Relaxed structures from a DFT study of these cases:
- an O vacancy with 2 Al in place of 2 Hf beside it near the interface of amorphous HfO2 on amorphous In2O3
- an O vacancy near the interface of amorphous HfO2 on amorphous In2O3

They can include metastable forms and reference structures, such as a clean host or a free molecule. Learned potentials proposed many of the starting structures, and made any amorphous part.

A periodic cell (Al2Hf38In52O157, charge +2), relaxed in r2SCAN:
249
Lattice="11 0 0 0 11 0 0 0 26.2338" pbc="T T T"
Hf 5.486 5.53 0.224
Hf 7.704 8.134 0.226
O 9.511 7.186 0.309
O 5.817 9.496 0.256
O 10.897 4.536 0.372
O 1.035 0.841 0.548
O 3.775 6.462 0.493
In 1.712 5.653 0.633
In 9.802 0.221 0.654
O 7.705 0.863 0.742
O 2.66 3.662 0.963
O 2.742 9.703 1.123
In 4.262 8.305 1.328
In 5.699 0.366 1.382
In 0.697 2.88 1.366
O 3.756 1.29 1.578
O 6.387 7.214 1.559
O 8.64 9.377 1.673
O 9.861 1.971 1.924
In 10.713 8.364 1.881
In 7.896 2.883 1.994
O 5.539 4.658 2.015
O 1.485 7.272 2.066
In 2.092 0.185 2.449
O 6.074 2.058 2.623
In 4.184 3.117 2.628
O 0.937 4.756 2.811
O 8.159 4.721 3.109
O 0.168 10.222 3.068
O 1.301 1.966 3.287
O 5.613 10.255 3.281
In 6.311 6.074 3.383
O 4.278 7.531 3.356
In 7.505 9.328 3.368
In 10.105 5.398 3.533
In 2.37 6.495 3.74
O 10.027 7.505 3.714
In 10.24 1.48 3.982
O 8.206 2.032 4.078
O 3.479 4.575 4.085
O 7.142 7.655 4.425
O 2.654 10.628 4.516
In 6.304 1.03 4.593
O 4.303 2.079 4.62
In 1.577 3.639 4.561
O 10.403 3.495 4.831
In 4.227 9.126 4.789
In 0.752 9.623 5.02
O 7.862 10.503 5.043
O 2.238 8.11 5.208
In 8.111 3.779 5.264
O 6.307 5.154 5.354
O 1.278 5.638 5.457
O 9.188 5.569 5.606
In 8.919 7.589 5.577
O 10.661 0.496 5.764
In 4.744 3.794 5.777
In 3.172 0.973 6.115
O 6.645 2.531 6.208
O 5.086 10.815 6.191
O 1.793 2.672 6.411
O 10.362 8.903 6.477
O 4.617 8.023 6.588
In 10.774 4.823 6.777
In 8.952 10.524 6.783
In 2.578 6.791 6.888
O 4.1 5.294 7.148
In 5.962 6.45 7.124
O 7.603 8.072 7.148
O 4.168 2.418 7.461
O 1.894 0.036 7.639
In 0.299 1.657 7.552
O 9.783 3.154 7.649
In 5.673 9.492 7.814
In 6.004 1.545 7.933
O 1.442 5.162 8.09
O 9.734 5.945 8.333
O 7.414 10.912 8.28
In 2.894 3.768 8.433
O 1.71 7.834 8.427
O 10.108 0.12 8.513
In 0.521 9.496 8.545
O 7.146 5.33 8.579
In 8.2 7.309 9.035
O 4.749 0.054 9.099
O 5.944 7.874 9.076
O 1.511 2.295 9.33
In 9.076 4.133 9.417
In 0.466 6.443 9.464
In 2.74 0.568 9.622
O 10.037 8.344 9.57
O 6.511 2.412 9.724
O 4.082 4.354 9.997
In 8.648 0.442 10.079
In 6.108 4.46 10.167
O 1.475 10.133 10.402
O 9.528 2.25 10.568
O 10.73 4.757 10.563
In 5.48 0.887 11.002
In 0.497 2.852 11.142
O 7.896 7.564 11.133
In 5.55 8.014 11.11
O 3.53 7.415 11.209
O 7.917 4.487 11.32
O 3.567 1.449 11.405
O 0.723 7.088 11.435
In 3.645 5.409 11.733
O 5.718 5.983 11.677
In 9.851 8.25 11.694
O 5.772 9.935 11.741
In 2.041 8.708 11.755
O 9.182 10.261 11.774
O 7.339 1.071 11.877
O 1.964 4.209 11.965
In 8.419 2.799 12.479
In 0.27 5.437 12.722
O 0.959 1.534 12.841
In 7.589 6.178 12.751
O 10.301 3.653 13.038
In 2.939 2.558 13.146
In 7.353 10.292 13.116
O 0.322 9.008 13.175
O 4.373 4.097 13.303
O 9.601 6.802 13.358
In 10.5 10.901 13.376
O 6.961 8.254 13.648
O 3.04 8.886 13.601
O 9.273 1.48 14.001
O 7.081 3.086 14.147
O 1.207 6.385 14.42
O 3.778 1.103 14.545
O 1.577 3.853 14.553
O 6.68 5.7 14.556
O 9.168 9.532 14.554
Hf 0.119 2.553 14.686
Al 2.361 7.693 14.679
In 2.399 10.528 14.772
O 6.936 0.207 15.019
Hf 5.462 4.086 14.964
Hf 10.363 7.956 15.058
O 6.947 8.326 15.106
O 0.595 0.443 15.218
O 1.246 8.704 15.645
Hf 7.977 2.016 15.66
O 9.604 3.465 15.681
Al 2.25 5.174 15.687
O 3.584 3.948 16.019
O 3.113 6.862 16.028
O 9.193 6.327 16.131
Hf 4.906 0.539 16.241
O 5.909 2.46 16.342
Hf 7.16 6.651 16.343
O 3.7 9.79 16.32
Hf 8.089 9.884 16.381
O 9.206 0.622 16.598
O 0.853 2.382 16.712
O 5.746 5.211 16.757
O 9.837 8.818 16.888
Hf 9.4 4.607 17.308
O 1.559 4.935 17.309
O 7.153 8.326 17.444
Hf 2.446 8.451 17.419
O 6.367 10.793 17.416
Hf 0.119 0.703 17.459
O 8.06 3.085 17.533
O 3.567 1.127 17.596
Hf 2.59 3.07 17.653
O 1.327 10.143 18.012
Hf 6.302 3.87 18.089
O 0.815 7.391 18.093
O 7.705 5.538 18.235
O 4.439 3.322 18.58
O 8.558 10.07 18.788
O 10.562 4.376 18.85
Hf 10.234 8.555 18.943
O 1.484 1.54 19.016
O 10.044 1.484 19.03
Hf 6.562 9.625 19.053
O 3.271 8.96 19.211
Hf 1.231 5.729 19.29
Hf 2.928 0.08 19.411
O 3.173 6.216 19.494
O 5.851 7.832 19.55
O 2.144 3.818 19.59
O 9.053 7.232 19.797
O 4.998 10.758 19.816
Hf 0.226 2.85 20.133
O 6.168 4.418 20.103
Hf 7.175 6.366 20.212
Hf 8.947 0.47 20.408
O 10.556 9.933 20.371
Hf 4.115 3.587 20.529
O 7.228 1.744 20.562
O 0.477 7.454 20.563
Hf 4.043 7.533 20.581
O 3.648 1.63 20.806
O 7.193 10.187 21.01
O 0.33 4.89 21.156
O 2.002 10.638 21.232
O 9.59 2.407 21.334
O 8.473 5.094 21.27
Hf 5.651 0.718 21.504
O 5.487 6.507 21.566
Hf 7.494 3.428 21.808
Hf 9.924 6.498 21.829
Hf 0.891 9.042 21.809
O 3.222 4.686 21.942
O 1.105 2.408 21.975
O 7.825 7.533 21.958
O 5.403 2.79 22.118
O 2.789 7.951 22.097
O 9.282 0.082 22.38
O 10.02 8.483 22.655
O 4.284 10.861 22.704
Hf 2.51 1.02 22.802
Hf 8.033 9.505 22.872
Hf 1.336 4.406 22.979
O 6.512 4.7 23.215
O 0.63 6.423 23.176
Hf 10.247 1.712 23.273
Hf 6.569 6.721 23.394
O 6.792 0.255 23.499
O 8.244 2.728 23.507
Hf 4.47 4.356 23.588
O 6.157 8.758 23.618
O 0.834 0.506 23.783
O 3.021 2.781 23.776
O 9.178 6.238 23.874
O 1.175 8.96 23.872
O 10.779 3.594 23.962
O 4.646 6.358 24.096
Hf 2.646 7.246 24.09
O 2.519 5.179 24.449
Hf 5.044 10.261 24.522
Hf 10.454 7.825 24.703
O 3.154 0.404 24.838
O 8.56 8.968 24.789
O 9.376 1.068 25.021
O 3.529 8.875 24.974
Hf 7.439 1.71 25.083
In 9.365 4.635 25.223
O 6.954 6.51 25.427
O 4.961 3.846 25.493
Hf 1.768 10.11 25.545
O 5.484 1.103 25.551
O 1.225 7.254 25.607
In 3.535 2.23 25.848
O 7.836 3.528 26.15
O 10.873 9.49 26.231

A periodic cell (Al2Hf38In52O157), relaxed in r2SCAN:
249
Lattice="11 0 0 0 11 0 0 0 26.2338" pbc="T T T"
O 7.77 3.746 0.002
O 10.871 9.501 0.072
Hf 7.692 8.196 0.238
Hf 5.645 5.403 0.321
O 9.508 7.121 0.255
O 5.874 9.497 0.262
O 0.031 4.583 0.395
In 9.853 0.28 0.602
O 1.106 0.789 0.588
In 1.847 5.713 0.575
O 3.958 6.413 0.555
O 7.748 0.915 0.757
O 2.726 3.667 1.004
O 2.888 9.615 1.25
In 5.727 0.338 1.405
In 0.774 2.933 1.467
In 4.443 8.232 1.48
O 3.767 1.251 1.617
O 6.53 7.226 1.716
O 8.687 9.333 1.701
O 9.928 1.989 1.903
In 10.715 8.308 1.953
In 7.932 2.867 2.068
O 5.606 4.577 2.122
O 1.492 7.199 2.13
In 2.163 0.127 2.534
O 6.105 1.992 2.659
In 4.199 3.041 2.71
O 1.019 4.692 2.924
O 8.265 4.704 3.071
O 0.244 10.139 3.116
O 5.639 10.106 3.219
O 1.374 1.911 3.319
In 7.498 9.102 3.358
In 6.483 5.91 3.489
O 4.3 7.406 3.453
In 10.173 5.287 3.661
In 2.381 6.379 3.813
O 10.002 7.405 3.758
In 10.291 1.36 3.927
O 8.258 1.942 4.083
O 3.51 4.453 4.195
O 2.719 10.486 4.541
In 6.356 0.882 4.575
O 7.151 7.529 4.57
O 4.352 1.932 4.658
In 1.587 3.543 4.701
O 10.438 3.354 4.777
In 4.274 8.968 4.898
O 7.935 10.379 4.934
In 0.838 9.529 5.088
O 2.278 7.972 5.317
O 6.435 4.93 5.42
In 8.308 3.516 5.518
O 1.269 5.526 5.575
O 10.73 0.395 5.705
O 9.251 5.421 5.718
In 8.978 7.45 5.673
In 4.819 3.632 5.832
In 3.236 0.791 6.164
O 6.704 2.313 6.225
O 5.14 10.619 6.175
O 1.85 2.468 6.465
O 10.405 8.803 6.492
O 4.664 7.844 6.681
In 9.022 10.46 6.673
In 10.779 4.829 7.049
In 2.652 6.634 7.014
In 6.058 6.247 7.149
O 4.21 5.115 7.237
O 7.637 7.809 7.231
O 9.644 2.977 7.396
In 0.348 1.474 7.547
O 4.239 2.245 7.481
O 1.903 10.779 7.603
In 6.025 1.253 7.868
In 5.785 9.223 7.931
O 1.61 4.92 8.123
O 7.435 10.669 8.062
O 10.16 6.371 8.334
O 10.157 10.976 8.418
In 2.974 3.489 8.557
O 7.336 5.02 8.558
O 1.754 7.582 8.616
In 0.417 9.146 8.594
O 4.708 10.836 9.004
In 8.339 7.018 9.092
O 5.991 7.465 9.102
In 8.719 3.329 9.303
O 1.528 2.035 9.365
In 2.675 0.227 9.617
O 6.642 2.251 9.603
In 0.76 5.922 9.745
O 9.616 8.733 9.722
O 10.506 4.176 9.889
In 8.648 10.655 10.015
In 6.085 4.367 10.145
O 4.096 4.091 10.156
O 1.408 9.834 10.459
O 9.332 1.644 10.615
O 6.723 9.867 10.709
In 5.591 0.657 10.854
In 0.334 2.717 11.09
In 5.816 7.832 11.127
O 7.892 4.107 11.227
O 8.034 7.105 11.204
O 3.62 1.047 11.345
O 3.678 7.338 11.331
O 1.718 4.619 11.428
O 0.566 7.026 11.487
O 5.807 5.732 11.762
In 9.783 8.132 11.806
In 3.696 5.302 11.906
In 2.08 8.498 11.908
O 9.028 10.113 12.133
In 8.287 2.433 12.377
O 6.741 1.041 12.485
O 0.868 1.365 12.68
In 7.82 5.622 12.741
O 10.206 3.612 12.827
In 2.98 2.15 13.034
In 0.421 5.321 12.988
O 5.917 8.567 13.069
O 4.381 3.682 13.177
O 0.28 8.942 13.302
In 7.223 10.164 13.308
O 9.666 6.646 13.428
In 10.485 10.869 13.403
O 3.212 8.906 13.654
O 9.238 1.496 14.025
O 7.196 3.516 14.038
O 1.625 3.572 13.97
O 3.979 6.203 14.229
Al 4.644 7.934 14.159
O 3.683 0.877 14.538
O 6.816 5.988 14.514
Hf 0.076 2.581 14.608
Hf 5.384 4.399 14.751
O 1.016 6.233 14.798
O 8.813 9.23 14.838
In 2.276 10.291 14.857
Hf 10.522 7.798 15.046
O 6.904 0.346 15.139
O 0.549 0.505 15.201
Al 2.665 5.813 15.446
Hf 7.875 2.292 15.555
O 9.638 3.727 15.575
O 5.542 8.189 15.64
O 1.127 8.759 15.799
O 3.249 4.2 15.981
O 5.774 2.713 16.11
Hf 4.888 0.596 16.18
O 9.225 6.656 16.228
Hf 6.92 7.008 16.296
O 3.635 9.944 16.488
O 9.133 1.045 16.605
O 0.825 2.551 16.607
O 5.606 5.443 16.626
Hf 8.198 10.22 16.56
O 2.873 6.758 16.886
Hf 9.325 4.885 17.191
O 10.09 9.741 17.215
Hf 0.031 0.79 17.441
O 7.943 3.367 17.376
Hf 2.364 8.543 17.407
O 3.546 1.33 17.52
Hf 2.595 3.095 17.523
O 7.462 8.579 17.517
O 6.323 10.979 17.487
Hf 6.196 4.142 17.959
O 7.593 5.786 18.167
O 1.324 10.351 18.165
O 0.633 7.543 18.257
O 4.38 3.527 18.503
O 10.681 4.718 18.619
O 1.429 1.742 18.973
O 9.994 1.714 19.021
O 8.45 10.384 18.968
Hf 10.221 8.882 19.064
Hf 6.514 9.816 19.096
Hf 2.83 0.208 19.313
O 2.026 4.119 19.329
O 3.193 9.027 19.265
Hf 1.139 6.078 19.548
O 5.8 8.005 19.485
O 4.875 10.954 19.698
O 3.157 6.24 19.842
O 9.046 7.46 19.861
Hf 0.195 3.084 20.024
O 6.07 4.686 19.98
Hf 7.153 6.568 20.138
Hf 8.839 0.76 20.449
Hf 4.005 4.026 20.415
O 7.144 2.025 20.538
O 10.53 10.246 20.495
Hf 4.019 7.766 20.643
O 3.566 1.945 20.695
O 0.459 7.753 20.76
O 6.983 10.469 21.098
Hf 5.444 1.078 21.245
O 0.211 5.135 21.154
O 2.154 10.797 21.188
O 9.559 2.655 21.309
O 8.38 5.314 21.279
O 5.505 6.668 21.526
Hf 7.39 3.667 21.843
O 1.09 2.703 21.897
Hf 9.814 6.776 21.886
O 5.274 3.135 21.994
O 3.053 4.801 22.016
O 7.79 7.742 21.986
Hf 0.853 9.432 21.965
O 2.776 8.216 22.157
O 9.087 0.324 22.4
Hf 2.472 1.245 22.703
O 4.434 0.292 22.755
O 9.977 8.723 22.755
Hf 7.96 9.696 22.937
Hf 1.218 4.591 23.036
O 0.682 0.516 23.229
Hf 10.166 1.901 23.215
O 6.454 4.845 23.287
O 0.564 6.584 23.272
Hf 6.504 6.871 23.379
O 8.069 2.748 23.453
Hf 4.382 4.476 23.596
O 6.052 8.885 23.562
O 2.94 2.887 23.852
O 9.118 6.387 23.885
O 4.537 6.494 23.932
O 6.94 0.196 23.963
O 10.643 3.766 23.97
O 1.169 9.109 23.976
Hf 2.637 7.385 24.07
O 2.444 5.304 24.526
Hf 5.026 10.384 24.525
Hf 10.457 7.95 24.738
O 2.98 0.414 24.783
O 8.546 9.044 24.842
O 3.588 8.932 25.002
O 9.444 1.311 25.05
Hf 7.429 1.803 25.143
In 9.382 4.898 25.416
O 6.837 6.639 25.444
O 4.93 3.906 25.47
O 5.407 1.2 25.637
O 1.314 7.452 25.691
Hf 1.869 10.003 25.76
In 3.49 2.219 25.869

A periodic cell (Al2Hf38In52O157, charge +2), relaxed in HSE06:
249
Lattice="11 0 0 0 11 0 0 0 26.2338" pbc="T T T"
O 10.871 9.503 0.029
O 9.519 7.166 0.287
Hf 7.714 8.115 0.255
O 5.781 9.437 0.315
O 10.997 4.538 0.416
Hf 5.612 5.481 0.354
O 3.896 6.413 0.514
In 9.826 0.241 0.613
O 1.06 0.856 0.557
In 1.799 5.666 0.572
O 7.744 0.853 0.725
O 2.73 3.664 0.984
O 2.722 9.72 1.096
In 4.172 8.29 1.313
In 5.754 0.325 1.416
In 0.783 2.89 1.405
O 3.814 1.277 1.613
O 6.593 7.053 1.623
O 8.658 9.332 1.706
O 9.932 1.952 1.901
In 10.748 8.333 1.903
In 7.973 2.828 2.037
O 1.533 7.242 2.049
O 5.617 4.584 2.126
In 2.141 0.172 2.457
O 6.154 2.002 2.64
In 4.242 3.062 2.705
O 1.053 4.769 2.899
O 8.325 4.643 3.093
O 0.252 10.174 3.096
O 1.397 1.962 3.288
O 4.222 7.587 3.301
O 5.706 10.216 3.305
In 6.62 5.893 3.432
In 7.537 9.207 3.397
In 10.209 5.334 3.622
O 10.084 7.438 3.741
In 2.397 6.452 3.759
In 10.343 1.424 3.924
O 8.31 1.95 4.095
O 3.535 4.509 4.167
O 7.234 7.547 4.48
O 2.743 10.573 4.513
In 6.411 0.961 4.581
In 1.621 3.621 4.649
O 4.425 2.014 4.66
O 10.485 3.412 4.772
In 4.271 9.055 4.794
In 0.859 9.591 5.039
O 7.933 10.4 5.042
O 2.283 8.037 5.273
O 6.459 5.005 5.405
In 8.362 3.576 5.462
O 1.315 5.588 5.57
In 9.021 7.521 5.642
O 10.78 0.472 5.704
O 9.276 5.491 5.678
In 4.851 3.724 5.805
In 3.301 0.882 6.127
O 6.782 2.39 6.225
O 5.2 10.729 6.203
O 1.937 2.585 6.433
O 10.437 8.888 6.475
O 4.703 7.933 6.557
In 9.084 10.542 6.702
In 10.798 4.962 7.013
In 2.65 6.716 6.964
In 6.068 6.351 7.082
O 4.215 5.221 7.203
O 7.638 7.906 7.177
O 9.728 3.11 7.438
In 0.424 1.619 7.492
O 4.311 2.337 7.471
O 2.017 10.922 7.599
In 5.833 9.344 7.755
In 6.113 1.371 7.88
O 1.582 5.024 8.16
O 7.554 10.771 8.243
O 10.098 6.473 8.314
O 10.306 0.092 8.369
In 2.978 3.589 8.444
O 7.307 5.202 8.592
O 1.754 7.657 8.575
In 0.485 9.247 8.562
O 5.958 7.716 9.049
O 4.858 10.931 9.037
In 8.294 7.192 9.08
O 1.549 2.172 9.346
In 8.754 3.514 9.309
In 2.74 0.373 9.572
O 6.773 2.41 9.563
In 0.683 6.071 9.725
O 9.643 8.88 9.71
O 10.45 4.382 10.013
In 8.978 10.919 9.986
O 4.093 4.131 10.085
In 6.084 4.426 10.112
O 1.467 9.971 10.394
O 9.452 1.862 10.651
In 5.621 0.69 10.853
In 5.497 7.86 11.036
In 0.419 2.923 11.097
O 7.852 7.341 11.175
O 3.693 1.228 11.252
O 7.813 4.29 11.33
O 3.466 7.364 11.385
O 1.626 4.75 11.532
O 0.428 7.144 11.481
O 5.914 9.746 11.629
In 3.593 5.321 11.734
O 5.667 5.871 11.66
In 9.638 8.259 11.815
In 1.915 8.626 11.894
O 8.871 10.263 12.015
O 6.819 1.206 12.369
In 8.329 2.63 12.424
In 7.602 5.875 12.726
O 1.156 1.822 12.795
O 10.235 3.728 12.888
In 3.185 2.24 12.967
In 0.252 5.549 13.049
O 4.282 3.957 13.23
O 0.131 9.055 13.276
In 7.038 10.294 13.284
O 9.441 6.789 13.416
O 3.071 9.152 13.538
In 10.115 10.798 13.677
O 9.268 1.616 14.011
O 7.162 3.396 14.213
O 5.719 8.658 14.199
O 1.483 4.225 14.397
Hf 0.183 2.726 14.544
O 6.49 5.961 14.501
O 3.712 1.038 14.576
O 8.733 9.41 14.615
In 2.179 10.567 14.74
Al 4.034 8.434 14.849
Hf 5.388 4.221 14.932
O 0.77 6.503 14.9
O 6.893 0.359 15.143
O 0.466 0.613 15.109
Hf 10.422 7.952 15.163
O 6.26 8.537 15.543
Hf 7.97 2.178 15.64
Al 2.179 5.485 15.627
O 9.671 3.559 15.694
O 1.114 8.998 15.708
O 3.26 7.109 15.768
O 3.518 4.135 15.912
O 3.768 9.735 16.089
Hf 4.917 0.646 16.233
O 9.054 6.421 16.169
O 5.847 2.58 16.285
Hf 7.067 6.77 16.383
Hf 8.047 10.027 16.515
O 9.19 0.739 16.581
O 0.983 2.491 16.552
O 5.717 5.283 16.735
O 9.821 8.973 16.914
Hf 9.348 4.712 17.287
O 1.7 5.149 17.329
Hf 2.251 8.536 17.27
Hf 0.137 0.885 17.417
O 8.017 3.184 17.497
O 6.267 10.822 17.499
O 3.587 1.147 17.582
Hf 2.585 3.264 17.585
O 7.312 8.378 17.557
O 1.344 10.34 17.948
Hf 6.266 3.96 18.089
O 0.719 7.485 18.062
O 7.626 5.609 18.253
O 4.408 3.4 18.549
O 10.595 4.466 18.759
O 8.516 10.218 18.798
O 1.483 1.701 18.935
O 10.05 1.58 19.011
Hf 10.124 8.638 18.951
O 3.188 9.059 19.059
Hf 6.537 9.675 19.119
Hf 1.211 5.842 19.306
Hf 2.893 0.158 19.369
O 3.127 6.329 19.535
O 5.797 7.876 19.454
O 2.129 3.935 19.577
O 8.961 7.33 19.838
O 4.935 10.712 19.923
Hf 0.225 2.952 20.116
O 6.104 4.48 20.106
Hf 7.109 6.435 20.243
O 10.522 10.013 20.346
Hf 8.939 0.571 20.419
Hf 4.077 3.647 20.522
O 0.403 7.53 20.536
Hf 3.987 7.722 20.496
O 7.2 1.81 20.583
O 3.648 1.692 20.781
O 7.194 10.25 21.037
O 0.28 4.948 21.134
O 8.435 5.147 21.248
O 1.959 10.733 21.205
O 9.598 2.455 21.323
Hf 5.635 0.771 21.539
O 5.422 6.675 21.504
Hf 7.433 3.507 21.832
Hf 9.88 6.553 21.841
Hf 0.846 9.127 21.79
O 1.106 2.496 21.959
O 3.189 4.706 21.953
O 7.786 7.559 22.021
O 2.733 8.099 22.027
O 5.368 2.845 22.132
O 9.275 0.137 22.384
O 9.987 8.527 22.649
O 4.26 10.943 22.739
Hf 2.495 1.096 22.799
Hf 8.029 9.562 22.902
Hf 1.313 4.465 22.97
O 0.692 6.504 23.094
O 6.434 4.812 23.157
Hf 10.23 1.784 23.266
Hf 6.399 6.835 23.378
O 6.772 0.326 23.516
O 8.205 2.782 23.502
Hf 4.416 4.408 23.616
O 6.13 8.864 23.615
O 0.825 0.586 23.769
O 3.016 2.823 23.809
O 9.305 6.245 23.91
O 4.501 6.454 23.946
O 1.123 9.035 23.86
O 10.767 3.651 23.97
Hf 2.576 7.312 24.006
O 2.477 5.221 24.466
Hf 5.008 10.315 24.546
Hf 10.446 7.872 24.708
O 8.555 8.994 24.808
O 3.146 0.466 24.863
O 3.484 8.93 24.934
O 9.373 1.13 25.009
Hf 7.443 1.765 25.099
In 9.441 4.699 25.315
O 6.861 6.579 25.384
O 5.013 3.889 25.492
Hf 1.755 10.164 25.541
O 5.504 1.106 25.607
O 1.228 7.284 25.585
In 3.591 2.255 25.882
O 7.878 3.581 26.194

A periodic cell (Al2Hf38In52O157, charge +1, net moment 1 μB), relaxed in HSE06:
249
Lattice="11 0 0 0 11 0 0 0 26.2338" pbc="T T T"
O 10.888 9.503 0.043
Hf 7.714 8.137 0.248
Hf 5.537 5.533 0.333
O 9.514 7.181 0.299
O 5.806 9.478 0.286
O 0.003 4.535 0.405
O 3.84 6.479 0.541
In 9.851 0.253 0.604
O 1.075 0.847 0.569
In 1.771 5.696 0.631
O 7.759 0.849 0.716
O 2.726 3.68 0.992
O 2.772 9.698 1.13
In 5.755 0.362 1.394
In 0.784 2.897 1.423
In 4.286 8.315 1.411
O 3.802 1.289 1.606
O 6.478 7.162 1.635
O 8.648 9.325 1.721
O 9.93 1.958 1.9
In 10.704 8.348 1.939
In 7.976 2.858 2.025
O 5.573 4.639 2.105
O 1.471 7.249 2.105
In 2.139 0.165 2.471
O 6.14 2.047 2.611
In 4.218 3.087 2.693
O 1.024 4.764 2.904
O 8.307 4.712 3.002
O 0.227 10.188 3.112
O 1.383 1.958 3.3
O 5.679 10.233 3.254
In 6.591 5.908 3.429
O 4.192 7.598 3.389
In 7.497 9.213 3.396
In 10.177 5.336 3.633
In 2.355 6.471 3.806
O 10.045 7.441 3.774
In 10.312 1.421 3.927
O 8.28 1.996 4.082
O 3.5 4.513 4.173
O 7.196 7.557 4.485
O 2.695 10.573 4.528
In 6.375 0.976 4.55
O 4.396 2.014 4.643
In 1.586 3.62 4.665
O 10.452 3.412 4.76
In 4.223 9.062 4.883
O 7.9 10.44 5.01
In 0.807 9.602 5.073
O 2.233 8.052 5.323
O 6.437 5.005 5.406
In 8.348 3.554 5.524
O 1.283 5.585 5.587
O 10.714 0.471 5.716
O 9.249 5.475 5.689
In 8.97 7.505 5.665
In 4.821 3.731 5.795
In 3.246 0.886 6.131
O 6.743 2.37 6.215
O 5.128 10.689 6.191
O 1.866 2.571 6.448
O 10.369 8.887 6.489
O 4.635 7.918 6.647
In 9.011 10.534 6.711
In 10.763 4.959 7.05
In 2.615 6.723 7.01
In 6.027 6.335 7.128
O 4.18 5.208 7.212
O 7.588 7.868 7.196
O 4.263 2.347 7.438
O 9.671 3.101 7.433
In 0.365 1.578 7.527
O 1.933 10.914 7.599
In 6.04 1.337 7.84
In 5.742 9.313 7.884
O 1.561 5.03 8.173
O 7.458 10.741 8.198
O 10.19 0.082 8.409
O 10.052 6.455 8.352
In 2.941 3.577 8.456
O 7.288 5.145 8.59
O 1.677 7.664 8.593
In 0.399 9.253 8.609
O 4.749 10.948 8.989
In 8.238 7.175 9.116
O 5.946 7.653 9.135
In 8.717 3.468 9.335
O 1.522 2.152 9.36
In 2.692 0.345 9.587
O 6.676 2.363 9.557
O 9.574 8.86 9.746
In 0.652 6.059 9.753
O 10.45 4.324 9.976
In 8.776 10.83 10.038
O 4.064 4.096 10.101
In 6.053 4.436 10.12
O 1.422 9.957 10.419
O 9.355 1.805 10.648
In 5.632 0.781 10.796
In 0.4 2.909 11.116
O 6.443 9.877 11.085
O 7.89 7.285 11.218
In 5.584 7.95 11.21
O 3.683 1.156 11.274
O 7.797 4.224 11.317
O 3.504 7.41 11.354
O 1.623 4.772 11.521
O 0.429 7.15 11.499
In 3.599 5.366 11.717
O 5.676 5.862 11.65
In 9.642 8.251 11.864
In 1.928 8.62 11.921
O 8.921 10.266 12.109
In 8.305 2.565 12.436
O 6.71 1.218 12.458
In 7.625 5.818 12.722
O 1.179 1.843 12.794
O 10.236 3.717 12.878
In 3.212 2.243 12.953
In 0.262 5.546 13.071
O 4.291 3.97 13.213
In 6.998 10.246 13.201
O 0.126 9.019 13.327
O 9.459 6.747 13.44
O 5.623 8.635 13.39
O 3.074 9.157 13.552
In 10.113 10.761 13.77
O 9.298 1.612 14.03
O 7.193 3.38 14.209
O 1.501 4.233 14.394
Hf 0.204 2.728 14.543
O 6.522 5.904 14.478
O 3.737 1.07 14.579
Al 4.295 8.449 14.748
O 8.736 9.34 14.689
In 2.222 10.553 14.743
Hf 5.405 4.202 14.913
O 0.781 6.491 14.936
O 6.936 0.328 15.143
O 0.513 0.619 15.119
Hf 10.431 7.936 15.198
O 5.983 8.359 15.486
Hf 7.994 2.181 15.641
Al 2.224 5.51 15.615
O 9.691 3.579 15.692
O 3.3 7.141 15.713
O 1.115 9.007 15.729
O 3.542 4.131 15.897
O 3.825 9.763 16.039
Hf 4.95 0.639 16.214
O 9.049 6.449 16.179
O 5.88 2.584 16.279
Hf 7.029 6.796 16.327
Hf 8.102 10.062 16.541
O 9.242 0.755 16.587
O 1.01 2.507 16.552
O 5.729 5.285 16.718
O 9.86 8.983 16.965
Hf 2.344 8.506 17.181
Hf 9.355 4.74 17.278
O 1.775 5.173 17.333
Hf 0.196 0.883 17.416
O 8.041 3.197 17.498
O 7.288 8.415 17.502
O 6.306 10.855 17.511
O 3.629 1.153 17.579
Hf 2.622 3.27 17.569
O 1.41 10.347 17.938
Hf 6.29 3.975 18.079
O 0.795 7.498 18.069
O 7.629 5.624 18.258
O 4.435 3.414 18.542
O 10.628 4.486 18.735
O 8.538 10.213 18.812
O 1.515 1.7 18.932
O 10.085 1.575 19.008
Hf 10.199 8.638 18.966
O 3.246 9.028 19.018
Hf 6.556 9.676 19.108
Hf 2.922 0.138 19.335
Hf 1.258 5.852 19.294
O 5.838 7.869 19.461
O 2.152 3.932 19.568
O 3.178 6.299 19.586
O 9.004 7.331 19.834
O 4.953 10.695 19.927
Hf 0.25 2.961 20.096
O 6.131 4.482 20.11
Hf 7.141 6.435 20.238
Hf 8.963 0.572 20.41
O 10.559 10.025 20.361
Hf 4.098 3.652 20.512
O 0.444 7.546 20.549
Hf 4.019 7.733 20.5
O 7.221 1.808 20.58
O 3.683 1.694 20.768
O 7.207 10.248 21.037
O 0.304 4.96 21.123
O 2.009 10.717 21.19
O 9.621 2.464 21.31
O 8.461 5.153 21.257
Hf 5.65 0.773 21.529
O 5.452 6.682 21.524
Hf 7.453 3.508 21.823
Hf 9.908 6.565 21.837
Hf 0.881 9.139 21.811
O 1.133 2.504 21.941
O 3.212 4.699 21.957
O 7.818 7.565 22.021
O 2.766 8.092 22.045
O 5.39 2.848 22.133
O 9.281 0.145 22.376
O 10.012 8.538 22.662
O 4.282 10.954 22.741
Hf 2.514 1.094 22.783
Hf 8.043 9.567 22.895
Hf 1.331 4.472 22.959
O 0.7 6.504 23.104
Hf 10.252 1.784 23.247
O 6.462 4.805 23.167
Hf 6.44 6.826 23.384
O 6.792 0.316 23.518
O 8.224 2.773 23.489
Hf 4.437 4.4 23.611
O 6.149 8.855 23.62
O 0.835 0.57 23.713
O 3.038 2.813 23.811
O 9.306 6.256 23.915
O 1.148 9.025 23.882
O 10.784 3.651 23.956
O 4.546 6.439 23.997
Hf 2.603 7.303 24.026
O 2.498 5.22 24.448
Hf 5.025 10.315 24.546
Hf 10.457 7.877 24.719
O 8.565 9.005 24.814
O 3.144 0.454 24.871
O 3.51 8.928 24.929
O 9.402 1.127 24.997
Hf 7.467 1.756 25.088
In 9.451 4.69 25.298
O 6.877 6.575 25.414
O 4.995 3.909 25.507
O 5.509 1.133 25.588
O 1.239 7.283 25.598
Hf 1.799 10.124 25.58
In 3.581 2.258 25.88
O 7.91 3.554 26.171
